Relaxed surfaces of Hf7Rh2B11 (Cmcm)

Miller indices refer to the conventional cell with roughly a = 3.5 Å, b = 81.3 Å, c = 3.1 Å. A slab's termination, or an adsorbate's site, needn't be the most stable one. Unless it was free, the lattice is the bulk crystal's, which may come from another functional.

A (010) slab with O added as an adsorbate (88 B, 56 Hf, 1 O and 16 Rh atoms), relaxed in r2SCAN with the first 148 atoms held:
161
Lattice="0 6.9433 0 -6.2858 -3.4716 0 0 0 53.885" pbc="T T F"
Rh -5.5 0 6.323
Rh -2.357 0 6.323
Rh -5.5 3.472 6.323
Rh -2.357 3.472 6.323
Hf -3.929 -1.736 7.552
Hf -3.929 1.736 7.552
Hf -0.786 1.736 7.552
Hf -0.786 5.207 7.552
Rh -5.5 0 9.173
Rh -2.357 0 9.173
Rh -5.5 3.472 9.173
Rh -2.357 3.472 9.173
Hf -3.929 -1.736 10.786
Hf -3.929 1.736 10.786
Hf -0.786 1.736 10.786
Hf -0.786 5.207 10.786
B -5.5 0 11.636
B -2.357 0 11.636
B -5.5 3.472 11.636
B -2.357 3.472 11.636
B -3.929 0 12.548
B -0.786 0 12.548
B -3.929 3.472 12.548
B -0.786 3.472 12.548
Hf -5.5 -1.736 13.454
Hf -5.5 1.736 13.454
Hf -2.357 1.736 13.454
Hf -2.357 5.207 13.454
B -3.929 0 14.372
B -0.786 0 14.372
B -3.929 3.472 14.372
B -0.786 3.472 14.372
B -5.5 0 15.278
B -2.357 0 15.278
B -5.5 3.472 15.278
B -2.357 3.472 15.278
Hf -3.929 -1.736 16.175
Hf -3.929 1.736 16.175
Hf -0.786 1.736 16.175
Hf -0.786 5.207 16.175
B -5.5 0 17.088
B -2.357 0 17.088
B -5.5 3.472 17.088
B -2.357 3.472 17.088
B -3.929 0 17.991
B -0.786 0 17.991
B -3.929 3.472 17.991
B -0.786 3.472 17.991
Hf -5.5 -1.736 18.902
Hf -5.5 1.736 18.902
Hf -2.357 1.736 18.902
Hf -2.357 5.207 18.902
B -3.929 0 19.804
B -0.786 0 19.804
B -3.929 3.472 19.804
B -0.786 3.472 19.804
B -5.5 0 20.71
B -2.357 0 20.71
B -5.5 3.472 20.71
B -2.357 3.472 20.71
Hf -3.929 -1.736 21.617
Hf -3.929 1.736 21.617
Hf -0.786 1.736 21.617
Hf -0.786 5.207 21.617
B -5.5 0 22.522
B -2.357 0 22.522
B -5.5 3.472 22.522
B -2.357 3.472 22.522
B -3.929 0 23.428
B -0.786 0 23.428
B -3.929 3.472 23.428
B -0.786 3.472 23.428
Hf -5.5 -1.736 24.334
Hf -5.5 1.736 24.334
Hf -2.357 1.736 24.334
Hf -2.357 5.207 24.334
B -3.929 0 25.24
B -0.786 0 25.24
B -3.929 3.472 25.24
B -0.786 3.472 25.24
B -5.5 0 26.145
B -2.357 0 26.145
B -5.5 3.472 26.145
B -2.357 3.472 26.145
Hf -3.929 -1.736 27.051
Hf -3.929 1.736 27.051
Hf -0.786 1.736 27.051
Hf -0.786 5.207 27.051
B -5.5 0 27.957
B -2.357 0 27.957
B -5.5 3.472 27.957
B -2.357 3.472 27.957
B -3.929 0 28.863
B -0.786 0 28.863
B -3.929 3.472 28.863
B -0.786 3.472 28.863
Hf -5.5 -1.736 29.768
Hf -5.5 1.736 29.768
Hf -2.357 1.736 29.768
Hf -2.357 5.207 29.768
B -3.929 0 30.675
B -0.786 0 30.675
B -3.929 3.472 30.675
B -0.786 3.472 30.675
B -5.5 0 31.581
B -2.357 0 31.581
B -5.5 3.472 31.581
B -2.357 3.472 31.581
Hf -3.929 -1.736 32.483
Hf -3.929 1.736 32.483
Hf -0.786 1.736 32.483
Hf -0.786 5.207 32.483
B -5.5 0 33.394
B -2.357 0 33.394
B -5.5 3.472 33.394
B -2.357 3.472 33.394
B -3.929 0 34.297
B -0.786 0 34.297
B -3.929 3.472 34.297
B -0.786 3.472 34.297
Hf -5.5 -1.736 35.21
Hf -5.5 1.736 35.21
Hf -2.357 1.736 35.21
Hf -2.357 5.207 35.21
B -3.929 0 36.107
B -0.786 0 36.107
B -3.929 3.472 36.107
B -0.786 3.472 36.107
B -5.5 0 37.013
B -2.357 0 37.013
B -5.5 3.472 37.013
B -2.357 3.472 37.013
Hf -3.929 -1.736 37.931
Hf -3.929 1.736 37.931
Hf -0.786 1.736 37.931
Hf -0.786 5.207 37.931
B -5.5 0 38.837
B -2.357 0 38.837
B -5.5 3.472 38.837
B -2.357 3.472 38.837
B -3.929 0 39.749
B -0.786 0 39.749
B -3.929 3.472 39.749
B -0.786 3.472 39.749
Hf -5.5 -1.736 40.599
Hf -5.5 1.736 40.599
Hf -2.357 1.736 40.599
Hf -2.357 5.207 40.599
Rh -3.929 -0.097 42.222
Rh -0.786 0 42.197
Rh -0.786 3.472 42.197
Rh -3.929 3.568 42.222
Hf -5.531 1.736 43.766
Hf -2.326 1.736 43.766
Hf -5.469 -1.736 43.956
Hf -2.389 5.207 43.956
Rh -0.786 0 45.053
Rh -0.786 3.472 45.053
Rh -3.929 0.382 45.174
Rh -3.929 3.09 45.174
O -3.929 -1.736 45.301

A (010) slab (88 B, 56 Hf and 16 Rh atoms), relaxed in r2SCAN with the first 148 atoms held:
160
Lattice="0 6.9433 0 -6.2858 -3.4716 0 0 0 53.885" pbc="T T F"
Rh -5.5 0 6.323
Rh -2.357 0 6.323
Rh -5.5 3.472 6.323
Rh -2.357 3.472 6.323
Hf -3.929 -1.736 7.552
Hf -3.929 1.736 7.552
Hf -0.786 1.736 7.552
Hf -0.786 5.207 7.552
Rh -5.5 0 9.173
Rh -2.357 0 9.173
Rh -5.5 3.472 9.173
Rh -2.357 3.472 9.173
Hf -3.929 -1.736 10.786
Hf -3.929 1.736 10.786
Hf -0.786 1.736 10.786
Hf -0.786 5.207 10.786
B -5.5 0 11.636
B -2.357 0 11.636
B -5.5 3.472 11.636
B -2.357 3.472 11.636
B -3.929 0 12.548
B -0.786 0 12.548
B -3.929 3.472 12.548
B -0.786 3.472 12.548
Hf -5.5 -1.736 13.454
Hf -5.5 1.736 13.454
Hf -2.357 1.736 13.454
Hf -2.357 5.207 13.454
B -3.929 0 14.372
B -0.786 0 14.372
B -3.929 3.472 14.372
B -0.786 3.472 14.372
B -5.5 0 15.278
B -2.357 0 15.278
B -5.5 3.472 15.278
B -2.357 3.472 15.278
Hf -3.929 -1.736 16.175
Hf -3.929 1.736 16.175
Hf -0.786 1.736 16.175
Hf -0.786 5.207 16.175
B -5.5 0 17.088
B -2.357 0 17.088
B -5.5 3.472 17.088
B -2.357 3.472 17.088
B -3.929 0 17.991
B -0.786 0 17.991
B -3.929 3.472 17.991
B -0.786 3.472 17.991
Hf -5.5 -1.736 18.902
Hf -5.5 1.736 18.902
Hf -2.357 1.736 18.902
Hf -2.357 5.207 18.902
B -3.929 0 19.804
B -0.786 0 19.804
B -3.929 3.472 19.804
B -0.786 3.472 19.804
B -5.5 0 20.71
B -2.357 0 20.71
B -5.5 3.472 20.71
B -2.357 3.472 20.71
Hf -3.929 -1.736 21.617
Hf -3.929 1.736 21.617
Hf -0.786 1.736 21.617
Hf -0.786 5.207 21.617
B -5.5 0 22.522
B -2.357 0 22.522
B -5.5 3.472 22.522
B -2.357 3.472 22.522
B -3.929 0 23.428
B -0.786 0 23.428
B -3.929 3.472 23.428
B -0.786 3.472 23.428
Hf -5.5 -1.736 24.334
Hf -5.5 1.736 24.334
Hf -2.357 1.736 24.334
Hf -2.357 5.207 24.334
B -3.929 0 25.24
B -0.786 0 25.24
B -3.929 3.472 25.24
B -0.786 3.472 25.24
B -5.5 0 26.145
B -2.357 0 26.145
B -5.5 3.472 26.145
B -2.357 3.472 26.145
Hf -3.929 -1.736 27.051
Hf -3.929 1.736 27.051
Hf -0.786 1.736 27.051
Hf -0.786 5.207 27.051
B -5.5 0 27.957
B -2.357 0 27.957
B -5.5 3.472 27.957
B -2.357 3.472 27.957
B -3.929 0 28.863
B -0.786 0 28.863
B -3.929 3.472 28.863
B -0.786 3.472 28.863
Hf -5.5 -1.736 29.768
Hf -5.5 1.736 29.768
Hf -2.357 1.736 29.768
Hf -2.357 5.207 29.768
B -3.929 0 30.675
B -0.786 0 30.675
B -3.929 3.472 30.675
B -0.786 3.472 30.675
B -5.5 0 31.581
B -2.357 0 31.581
B -5.5 3.472 31.581
B -2.357 3.472 31.581
Hf -3.929 -1.736 32.483
Hf -3.929 1.736 32.483
Hf -0.786 1.736 32.483
Hf -0.786 5.207 32.483
B -5.5 0 33.394
B -2.357 0 33.394
B -5.5 3.472 33.394
B -2.357 3.472 33.394
B -3.929 0 34.297
B -0.786 0 34.297
B -3.929 3.472 34.297
B -0.786 3.472 34.297
Hf -5.5 -1.736 35.21
Hf -5.5 1.736 35.21
Hf -2.357 1.736 35.21
Hf -2.357 5.207 35.21
B -3.929 0 36.107
B -0.786 0 36.107
B -3.929 3.472 36.107
B -0.786 3.472 36.107
B -5.5 0 37.013
B -2.357 0 37.013
B -5.5 3.472 37.013
B -2.357 3.472 37.013
Hf -3.929 -1.736 37.931
Hf -3.929 1.736 37.931
Hf -0.786 1.736 37.931
Hf -0.786 5.207 37.931
B -5.5 0 38.837
B -2.357 0 38.837
B -5.5 3.472 38.837
B -2.357 3.472 38.837
B -3.929 0 39.749
B -0.786 0 39.749
B -3.929 3.472 39.749
B -0.786 3.472 39.749
Hf -5.5 -1.736 40.599
Hf -5.5 1.736 40.599
Hf -2.357 1.736 40.599
Hf -2.357 5.207 40.599
Rh -3.929 0.001 42.206
Rh -0.786 0 42.205
Rh -3.929 3.471 42.206
Rh -0.786 3.472 42.205
Hf -5.5 -1.736 43.834
Hf -5.5 1.736 43.835
Hf -2.357 1.736 43.835
Hf -2.357 5.207 43.834
Rh -3.929 0 45.057
Rh -0.786 0 45.054
Rh -3.929 3.472 45.057
Rh -0.786 3.472 45.054
